Relaxed point defects in MgZnO2 (Pmc21)

Each is one defect in a periodic cell, named by the atoms that it adds and removes. Nearby atoms may have rearranged, and its site needn't be the most stable one. Unless it was free, the lattice is the bulk crystal's, which may come from another functional.

One Mg vacancy (Mg39O80Zn40, charge -2), relaxed in r2SCAN:
159
Lattice="13.0593 0 0 6.5296 5.6141 -10.3053 6.5296 11.2282 5.1526" pbc="T T T"
Mg 6.529 4.698 -7.772
Zn 8.11 7.467 -7.769
Zn 18.008 7.464 -7.77
Mg 9.782 4.674 -7.724
Mg 13.06 4.674 -7.718
Mg 16.337 4.673 -7.722
Zn 11.401 7.47 -7.735
Zn 14.719 7.471 -7.737
Mg 9.768 10.248 -7.722
Mg 16.349 10.247 -7.721
Mg 13.058 10.255 -7.722
Mg 19.587 10.266 -7.714
O 9.789 6.532 -7.093
O 13.06 6.549 -7.125
O 16.328 6.531 -7.091
O 11.418 9.362 -7.133
O 14.698 9.362 -7.133
O 17.974 9.369 -7.081
O 21.201 9.372 -7.083
O 13.06 12.13 -7.121
O 16.344 12.125 -7.102
O 19.591 12.142 -7.087
O 22.837 12.126 -7.103
O 6.53 6.528 -7.049
Mg 13.059 6.589 -5.158
Zn 4.905 3.763 -5.133
Zn 8.158 3.761 -5.133
Zn 11.415 3.78 -5.146
Zn 14.706 3.777 -5.146
Mg 6.53 6.567 -5.105
Mg 9.779 6.59 -5.139
Mg 16.338 6.59 -5.137
Zn 8.135 9.363 -5.112
Zn 11.415 9.368 -5.145
Zn 14.697 9.368 -5.145
Zn 17.982 9.36 -5.109
Mg 13.059 12.202 -5.144
Mg 16.354 12.17 -5.126
Mg 19.59 12.172 -5.112
Mg 22.826 12.17 -5.127
Zn 14.685 14.981 -5.145
Zn 17.962 14.954 -5.125
Zn 21.225 14.954 -5.125
Zn 24.49 14.98 -5.142
O 11.424 7.485 -4.555
O 14.692 7.485 -4.555
O 13.057 10.316 -4.551
O 11.398 13.048 -4.566
O 14.721 13.049 -4.568
O 6.531 4.701 -4.491
O 9.779 4.73 -4.521
O 13.061 4.727 -4.547
O 16.34 4.728 -4.521
O 8.154 7.483 -4.516
O 17.964 7.481 -4.514
O 9.786 10.301 -4.522
O 16.329 10.3 -4.523
O 17.974 13.079 -4.503
O 21.206 13.079 -4.504
O 13.059 15.699 -4.511
O 16.344 15.906 -4.543
O 19.593 15.911 -4.538
O 22.837 15.909 -4.541
O 19.588 10.327 -4.444
Zn 4.898 1.877 -2.556
Zn 8.162 1.876 -2.557
Mg 9.789 4.672 -2.553
Mg 13.058 4.667 -2.574
Mg 16.327 4.672 -2.552
Zn 11.422 7.495 -2.57
Zn 14.689 7.495 -2.57
Mg 9.799 10.283 -2.556
Mg 13.058 10.294 -2.579
Mg 16.317 10.283 -2.556
Zn 11.432 13.132 -2.589
Zn 14.686 13.133 -2.591
Zn 11.413 1.895 -2.529
Zn 14.708 1.895 -2.526
Mg 6.528 4.656 -2.526
Zn 8.155 7.492 -2.535
Zn 17.961 7.491 -2.534
Mg 19.587 10.308 -2.456
Zn 17.982 13.094 -2.485
Zn 21.195 13.091 -2.486
O 4.891 3.757 -1.955
O 8.166 3.756 -1.958
O 11.424 3.789 -1.982
O 14.692 3.79 -1.98
O 9.797 6.548 -1.951
O 13.056 6.548 -1.969
O 16.317 6.549 -1.952
O 8.178 9.373 -1.961
O 11.436 9.378 -1.978
O 14.68 9.378 -1.979
O 17.938 9.372 -1.96
O 9.813 12.153 -1.965
O 13.059 12.158 -1.968
O 16.304 12.153 -1.967
O 11.431 14.997 -1.959
O 14.688 14.998 -1.96
O 17.952 15.007 -1.989
O 21.226 15.005 -1.99
O 6.529 6.532 -1.928
O 19.588 12.163 -1.804
Mg 3.241 0.945 0.01
Mg 6.53 0.937 0.003
Mg 9.819 0.946 0.009
Zn 4.866 3.729 0.045
Zn 8.19 3.73 0.042
Zn 11.454 3.728 0.016
Zn 14.655 3.727 0.02
Mg 6.531 6.562 0.045
Mg 9.806 6.578 0.02
Mg 13.059 6.585 0.001
Mg 16.312 6.577 0.018
Zn 8.183 9.352 0.03
Zn 11.434 9.37 0.011
Zn 14.689 9.37 0.011
Zn 17.939 9.35 0.032
Mg 9.816 12.2 0.007
Mg 13.061 12.199 0.003
Mg 16.306 12.2 0.006
Mg 19.59 12.195 0.307
O 4.913 1.837 0.587
O 8.147 1.838 0.586
O 3.266 4.731 0.62
O 6.529 4.681 0.614
O 9.788 4.732 0.621
O 13.055 4.745 0.626
O 8.174 7.463 0.608
O 11.436 7.494 0.607
O 14.683 7.493 0.606
O 17.946 7.461 0.608
O 19.59 10.218 0.6
O 9.814 10.323 0.616
O 13.061 10.325 0.619
O 16.308 10.323 0.616
O 11.444 13.103 0.605
O 14.677 13.102 0.604
O 17.88 13.154 0.568
O 21.301 13.152 0.569
O 1.8 1.971 0.659
O 11.259 1.972 0.659
Zn 4.885 7.466 2.6
Zn 8.179 7.464 2.601
Zn 11.436 7.477 2.6
Zn 14.689 7.478 2.599
Mg 6.53 10.254 2.619
Mg 9.798 10.277 2.592
Mg 13.061 10.273 2.594
Mg 16.323 10.277 2.591
O 19.59 12.161 2.587
O 8.184 9.344 3.157
O 17.936 9.344 3.159
O 11.432 9.361 3.179
O 14.689 9.361 3.178
O 9.812 12.143 3.187
O 13.059 12.142 3.185
O 16.308 12.143 3.187

One Zn vacancy (Mg40O80Zn39, charge -2), loosely relaxed in r2SCAN:
159
Lattice="13.0593 0 0 6.5296 5.6141 -10.3053 6.5296 11.2282 5.1526" pbc="T T T"
Mg 6.524 4.642 -7.734
Mg 9.798 4.644 -7.734
Mg 13.049 4.661 -7.705
Mg 16.334 4.661 -7.705
Zn 11.399 7.482 -7.733
Zn 14.693 7.493 -7.742
Zn 17.987 7.486 -7.735
Mg 9.787 10.249 -7.741
Mg 13.06 10.272 -7.734
Mg 16.321 10.273 -7.734
Mg 19.594 10.252 -7.742
O 6.316 6.399 -7.092
O 10.006 6.4 -7.092
O 13.095 6.539 -7.143
O 16.291 6.539 -7.143
O 11.444 9.379 -7.14
O 14.69 9.38 -7.142
O 17.937 9.381 -7.141
O 21.219 9.604 -7.07
O 13.065 12.143 -7.118
O 16.316 12.143 -7.118
O 19.558 12.161 -7.137
O 22.882 12.158 -7.137
Zn 4.917 3.759 -5.166
Zn 8.164 3.755 -5.164
Zn 11.403 3.757 -5.165
Mg 6.543 6.575 -5.22
Mg 9.778 6.577 -5.22
Mg 13.04 6.574 -5.181
Mg 16.343 6.574 -5.181
Zn 8.159 9.321 -5.213
Zn 14.69 9.347 -5.152
Zn 11.403 9.354 -5.155
Zn 17.98 9.354 -5.157
Mg 9.781 12.139 -5.167
Mg 19.603 12.14 -5.167
Zn 14.69 3.731 -5.118
Mg 13.052 12.168 -5.146
Mg 16.331 12.167 -5.145
Zn 17.969 14.95 -5.133
Zn 14.692 14.967 -5.136
Zn 21.222 14.95 -5.138
Zn 24.474 14.951 -5.134
O 13.046 4.703 -4.562
O 16.334 4.703 -4.562
O 11.42 7.479 -4.551
O 14.691 7.46 -4.575
O 17.962 7.479 -4.55
O 11.41 13.057 -4.565
O 14.692 13.066 -4.567
O 17.974 13.057 -4.563
O 21.222 13.066 -4.552
O 13.048 15.889 -4.563
O 16.336 15.888 -4.564
O 6.542 4.695 -4.537
O 9.782 4.697 -4.536
O 8.16 7.465 -4.542
O 9.802 10.299 -4.501
O 13.06 10.297 -4.546
O 16.322 10.297 -4.547
O 19.578 10.3 -4.501
O 19.598 15.914 -4.537
O 22.846 15.913 -4.536
Zn 4.905 1.87 -2.562
Zn 8.164 1.873 -2.579
Zn 11.42 1.871 -2.559
Mg 6.535 4.669 -2.579
Mg 9.788 4.67 -2.579
Mg 13.049 4.669 -2.584
Mg 16.331 4.67 -2.584
Zn 8.157 7.482 -2.586
Zn 11.411 7.485 -2.582
Zn 14.689 7.47 -2.591
Zn 17.967 7.485 -2.581
Mg 13.056 10.249 -2.579
Mg 16.328 10.25 -2.579
Zn 11.41 13.051 -2.571
Zn 14.693 13.068 -2.573
Zn 17.976 13.055 -2.569
Zn 21.225 13.088 -2.554
Mg 9.786 10.259 -2.55
Mg 19.597 10.262 -2.549
Zn 14.691 1.88 -2.425
O 4.906 3.761 -2.001
O 8.162 3.754 -1.988
O 11.415 3.762 -1.998
O 14.69 3.811 -2.017
O 6.53 6.532 -1.953
O 9.788 6.534 -1.954
O 13.05 6.544 -1.976
O 16.328 6.545 -1.975
O 8.161 9.353 -1.95
O 11.426 9.364 -1.967
O 14.693 9.355 -1.984
O 17.958 9.364 -1.967
O 13.059 12.114 -1.97
O 16.327 12.115 -1.97
O 11.414 14.917 -2
O 14.691 14.94 -1.999
O 17.967 14.92 -1.999
O 21.221 14.969 -1.972
O 9.781 12.123 -1.926
O 19.605 12.126 -1.926
Mg 6.534 0.946 0.003
Mg 9.792 0.946 0.005
Mg 3.264 0.957 0.05
Zn 4.894 3.748 -0.006
Zn 8.163 3.745 0
Zn 11.434 3.748 -0.003
Zn 14.692 3.735 0.041
Mg 6.532 6.574 0.009
Mg 9.793 6.573 0.009
Mg 13.056 6.575 -0.005
Mg 16.327 6.575 -0.003
Zn 8.165 9.362 0.03
Zn 11.425 9.364 0.016
Zn 14.696 9.357 0.007
Zn 17.964 9.363 0.016
Mg 13.058 12.185 0.002
Mg 16.329 12.184 0.003
Mg 13.063 0.957 0.05
Mg 9.786 12.198 0.052
Mg 19.6 12.198 0.052
O 1.634 1.871 0.266
O 4.925 1.874 0.565
O 8.163 1.862 0.567
O 11.401 1.874 0.564
O 3.286 4.718 0.589
O 6.537 4.704 0.602
O 9.789 4.703 0.602
O 13.041 4.72 0.589
O 8.163 7.474 0.604
O 11.423 7.482 0.587
O 14.692 7.477 0.585
O 17.961 7.481 0.589
O 9.798 10.312 0.629
O 13.065 10.311 0.613
O 16.324 10.311 0.614
O 19.59 10.312 0.629
O 11.438 13.096 0.592
O 14.694 13.085 0.581
O 17.948 13.096 0.595
O 21.222 13.093 0.669
Zn 14.691 7.44 2.583
Zn 4.906 7.484 2.582
Zn 8.161 7.485 2.592
Zn 11.415 7.485 2.579
Mg 6.525 10.27 2.605
Mg 9.8 10.271 2.605
Mg 13.065 10.261 2.587
Mg 16.319 10.26 2.588
O 14.692 9.343 3.171
O 8.163 9.362 3.171
O 11.434 9.362 3.175
O 17.951 9.361 3.174
O 9.838 12.128 3.182
O 13.075 12.134 3.18
O 16.31 12.133 3.181
O 19.545 12.127 3.183
